Relaxed structures: I4/mmm Bi2O2Te(103) on P63mc BeO(10-10)

2 cells of Bi2O2Te(103) on 6 of BeO(10-10), with [010] along [1-210]; the film is strained by +4.8% and −3.0% in the plane and −0.3% along its normal. The learned potential PET-MAD placed the film on the substrate, for up to three pairs of terminations. DFT then relaxed up to 6 Å on each side of the interface, with the rest of the substrate held and the rest of the film rigid, and the same atoms of each slab alone.

The interface (84 Be, 32 Bi, 116 O and 16 Te atoms), relaxed in r2SCAN+rVV10:
248
Lattice="-8.0661 0 0 -2.6887 -8.7324 0 0 0 51.2" pbc="T T F"
O -8.067 -5.989 6.657
O -5.379 -5.989 6.657
O -2.69 -5.989 6.657
O -8.067 -1.623 6.657
O -5.379 -1.623 6.657
O -2.69 -1.623 6.657
Be -8.068 -4.506 6.88
Be -5.379 -4.506 6.88
Be -2.69 -4.506 6.88
Be -8.068 -0.14 6.88
Be -5.379 -0.14 6.88
Be -2.69 -0.14 6.88
Be -9.411 -6.535 7.292
Be -6.723 -6.535 7.292
Be -4.034 -6.535 7.292
Be -6.723 -2.169 7.292
Be -4.034 -2.169 7.292
Be -1.345 -2.169 7.292
O -9.412 -8.194 7.357
O -6.724 -8.194 7.357
O -4.035 -8.194 7.357
O -6.724 -3.828 7.357
O -4.035 -3.828 7.357
O -1.346 -3.828 7.357
O -9.412 -6.01 8.95
O -6.723 -6.01 8.95
O -4.034 -6.01 8.95
O -6.723 -1.644 8.95
O -4.034 -1.644 8.95
O -1.345 -1.644 8.95
Be -9.41 -4.381 8.981
Be -6.722 -4.381 8.981
Be -4.033 -4.381 8.981
Be -6.722 -0.015 8.981
Be -4.033 -0.015 8.981
Be -1.344 -0.015 8.981
O -8.066 -8.195 9.708
O -5.377 -8.195 9.708
O -2.689 -8.195 9.708
Be -8.066 -6.539 9.701
Be -5.378 -6.539 9.701
Be -2.689 -6.539 9.701
O -8.066 -3.829 9.708
O -5.377 -3.829 9.708
O -2.689 -3.829 9.708
Be -8.066 -2.173 9.701
Be -5.378 -2.173 9.701
Be -2.689 -2.173 9.701
O -8.066 -6.017 11.263
O -5.377 -6.017 11.263
O -2.689 -6.017 11.263
Be -8.066 -4.366 11.263
Be -5.377 -4.366 11.263
Be -2.689 -4.366 11.263
O -8.066 -1.65 11.263
O -5.377 -1.65 11.263
O -2.689 -1.65 11.263
Be -5.377 0 11.263
Be -2.689 0 11.263
Be 0 0 11.263
O -9.41 -8.2 12.039
O -6.722 -8.2 12.039
O -4.033 -8.2 12.039
Be -9.41 -6.55 12.039
Be -6.722 -6.55 12.039
Be -4.033 -6.55 12.039
O -6.722 -3.833 12.039
O -4.033 -3.833 12.039
O -1.344 -3.833 12.039
Be -6.722 -2.183 12.039
Be -4.033 -2.183 12.039
Be -1.344 -2.183 12.039
O -9.41 -6.017 13.591
O -6.722 -6.017 13.591
O -4.033 -6.017 13.591
Be -6.722 -4.366 13.591
Be -4.033 -4.366 13.591
Be -1.344 -4.366 13.591
O -6.722 -1.65 13.591
O -4.033 -1.65 13.591
O -1.344 -1.65 13.591
Be -6.722 0 13.591
Be -4.033 0 13.591
Be -1.344 0 13.591
O -8.066 -8.2 14.367
O -5.377 -8.2 14.367
O -2.689 -8.2 14.367
Be -8.066 -6.55 14.367
Be -5.377 -6.55 14.367
Be -2.689 -6.55 14.367
O -8.066 -3.833 14.367
O -5.377 -3.833 14.367
O -2.689 -3.833 14.367
Be -8.066 -2.183 14.367
Be -5.377 -2.183 14.367
Be -2.689 -2.183 14.367
O -8.066 -6.017 15.92
O -5.377 -6.017 15.92
O -2.689 -6.017 15.92
Be -8.066 -4.366 15.92
Be -5.377 -4.366 15.92
Be -2.689 -4.366 15.92
O -8.066 -1.65 15.92
O -5.377 -1.65 15.92
O -2.689 -1.65 15.92
Be -5.377 0 15.92
Be -2.689 0 15.92
Be 0 0 15.92
O -9.41 -8.2 16.696
O -6.722 -8.2 16.696
O -4.033 -8.2 16.696
Be -9.41 -6.55 16.696
Be -6.722 -6.55 16.696
Be -4.033 -6.55 16.696
O -6.722 -3.833 16.696
O -4.033 -3.833 16.696
O -1.344 -3.833 16.696
Be -6.722 -2.183 16.696
Be -4.033 -2.183 16.696
Be -1.344 -2.183 16.696
Be -6.721 -8.729 18.247
O -4.035 -6.021 18.249
O -4.03 -1.648 18.238
O -9.408 -6.018 18.252
O -6.721 -6.013 18.254
Be -6.724 -4.351 18.261
Be -4.035 -4.359 18.253
Be -1.34 -4.353 18.257
O -6.738 -1.648 18.256
O -1.331 -1.647 18.259
Be -6.727 -0.002 18.256
Be -1.339 -0.002 18.26
O -8.065 -8.188 19.01
O -5.378 -8.192 19.023
O -2.688 -8.207 19.041
Be -8.059 -6.551 19.007
Be -5.386 -6.552 18.996
Be -2.686 -6.565 18.979
O -8.066 -3.832 19.009
O -5.37 -3.834 19.019
O -2.695 -3.831 19.008
Be -5.402 -2.194 18.974
Be -2.663 -2.192 18.983
Be -8.068 -2.196 19.084
O -5.37 -1.628 20.522
Be -8.051 -8.719 20.585
O -8.062 -6.032 20.617
O -5.371 -6.016 20.611
O -2.697 -6.016 20.563
Be -8.065 -4.341 20.631
Be -2.663 -4.347 20.626
O -2.693 -1.639 20.553
Be -2.712 -0.002 20.611
Be -5.405 -4.348 20.666
O -8.072 -1.652 20.707
Be -8.058 -0.036 20.67
Be -4.041 -2.284 20.959
Be -4.024 -6.647 21.106
Be -9.422 -6.625 21.159
O -9.393 -8.165 21.337
O -6.729 -8.2 21.342
O -4.045 -8.167 21.341
Be -6.718 -6.641 21.261
O -1.341 -3.851 21.277
O -6.735 -3.821 21.283
O -4.021 -3.762 21.336
Be -6.636 -2.261 21.376
Be -1.411 -2.298 21.405
O -1.792 -2.016 23.03
O -6.221 -1.948 22.953
Bi -8.554 -8.602 23.744
Bi -4.519 -8.544 23.802
Te -2.438 -5.971 23.94
Te -6.463 -5.934 23.948
Bi -3.558 -3.052 23.904
Bi -7.749 -2.989 24.051
O -3.876 -0.81 24.567
O -7.904 -0.716 24.635
O -8.563 -8.194 26.101
O -4.543 -8.193 26.121
Bi -8.504 -5.987 26.58
Bi -4.496 -5.974 26.597
Te -6.152 -3.086 26.637
Te -2.137 -3.095 26.608
Bi -3.826 -0.334 26.85
Bi -7.845 -0.3 26.891
O -6.474 -6.804 27.489
O -2.443 -6.804 27.487
O -8.457 -5.473 28.915
O -4.424 -5.473 28.915
Bi -8.347 -3.214 29.516
Bi -4.314 -3.214 29.516
Te -6.032 -0.408 29.634
Te -1.999 -0.408 29.634
Bi -6.41 -6.34 29.756
Bi -2.377 -6.34 29.756
O -6.299 -4.082 30.356
O -2.266 -4.082 30.356
O -8.247 -2.741 31.805
O -4.214 -2.741 31.805
Bi -8.137 -0.482 32.406
Bi -4.104 -0.482 32.406
Te -8.511 -6.409 32.523
Te -4.478 -6.409 32.523
Bi -6.2 -3.607 32.645
Bi -2.167 -3.607 32.645
O -6.088 -1.35 33.246
O -2.055 -1.35 33.246
O -8.037 -0.009 34.694
O -4.004 -0.009 34.694
Bi -6.582 -6.482 35.295
Bi -2.549 -6.482 35.295
Te -8.3 -3.676 35.413
Te -4.267 -3.676 35.413
Bi -5.99 -0.875 35.535
Bi -1.957 -0.875 35.535
O -8.567 -7.351 36.135
O -4.534 -7.351 36.135
O -6.482 -6.01 37.584
O -2.449 -6.01 37.584
Bi -6.372 -3.75 38.185
Bi -2.339 -3.75 38.185
Te -8.09 -0.944 38.303
Te -4.057 -0.944 38.303
Bi -8.468 -6.876 38.424
Bi -4.435 -6.876 38.424
O -8.357 -4.619 39.025
O -4.324 -4.619 39.025
O -6.311 -3.228 40.451
O -2.278 -3.228 40.451
Bi -6.249 -1.061 40.966
Bi -2.216 -1.061 40.966
Te -6.512 -6.905 41.173
Te -2.479 -6.905 41.173
Bi -8.248 -4.133 41.447
Bi -4.215 -4.133 41.447
O -8.233 -1.824 41.884
O -4.2 -1.824 41.884
O -6.226 -0.608 43.301
O -2.193 -0.608 43.301
Bi -9.096 -7.125 43.838
Bi -5.063 -7.125 43.838
Te -6.329 -4.112 43.983
Te -2.296 -4.112 43.983
Bi -8.263 -1.421 44.079
Bi -4.23 -1.421 44.079
O -6.865 -7.993 44.609
O -2.832 -7.993 44.609

The strained slab of I4/mmm Bi2O2Te(103) alone (32 Bi, 32 O and 16 Te atoms), relaxed in r2SCAN+rVV10:
80
Lattice="-8.0661 0 0 -2.6887 -8.7324 0 0 0 34.56" pbc="T T F"
O -5.898 -2.093 6.617
O -1.866 -2.093 6.618
Bi -8.524 -8.651 7.171
Bi -4.492 -8.651 7.171
Te -6.465 -6 7.255
Te -2.432 -6 7.255
Bi -7.689 -2.955 7.392
Bi -3.656 -2.956 7.392
O -7.882 -0.747 7.953
O -3.849 -0.748 7.953
O -8.564 -8.26 9.356
O -4.531 -8.26 9.356
Bi -8.552 -5.943 9.81
Bi -4.52 -5.942 9.81
Te -6.269 -3.18 10.061
Te -2.236 -3.181 10.061
Bi -7.853 -0.285 10.271
Bi -3.82 -0.285 10.27
O -6.46 -6.848 10.791
O -2.427 -6.848 10.791
O -8.448 -5.47 12.227
O -4.415 -5.47 12.227
Bi -8.338 -3.211 12.829
Bi -4.304 -3.211 12.829
Te -6.023 -0.405 12.946
Te -1.99 -0.405 12.946
Bi -6.401 -6.337 13.068
Bi -2.368 -6.337 13.068
O -6.289 -4.079 13.669
O -2.256 -4.079 13.669
O -8.237 -2.738 15.117
O -4.204 -2.738 15.117
Bi -8.127 -0.479 15.718
Bi -4.094 -0.479 15.718
Te -8.501 -6.405 15.836
Te -4.468 -6.405 15.836
Bi -6.191 -3.604 15.958
Bi -2.157 -3.604 15.958
O -6.079 -1.347 16.558
O -2.046 -1.347 16.558
O -8.027 -0.006 18.007
O -3.994 -0.006 18.007
Bi -6.573 -6.479 18.608
Bi -2.54 -6.479 18.608
Te -8.291 -3.673 18.726
Te -4.258 -3.673 18.726
Bi -5.98 -0.872 18.847
Bi -1.947 -0.872 18.847
O -8.557 -7.348 19.448
O -4.524 -7.348 19.448
O -6.473 -6.006 20.896
O -2.44 -6.006 20.896
Bi -6.362 -3.747 21.497
Bi -2.329 -3.747 21.497
Te -8.081 -0.941 21.615
Te -4.048 -0.941 21.615
Bi -8.459 -6.873 21.737
Bi -4.426 -6.873 21.737
O -8.347 -4.616 22.337
O -4.314 -4.616 22.337
O -6.301 -3.225 23.764
O -2.268 -3.225 23.764
Bi -6.239 -1.058 24.278
Bi -2.207 -1.058 24.278
Te -6.502 -6.902 24.486
Te -2.469 -6.902 24.486
Bi -8.239 -4.13 24.759
Bi -4.205 -4.13 24.759
O -8.224 -1.821 25.196
O -4.191 -1.821 25.196
O -6.216 -0.605 26.613
O -2.183 -0.605 26.613
Bi -9.087 -7.122 27.151
Bi -5.053 -7.122 27.151
Te -6.319 -4.109 27.296
Te -2.287 -4.109 27.296
Bi -8.254 -1.418 27.392
Bi -4.221 -1.418 27.392
O -6.856 -7.99 27.922
O -2.823 -7.99 27.922
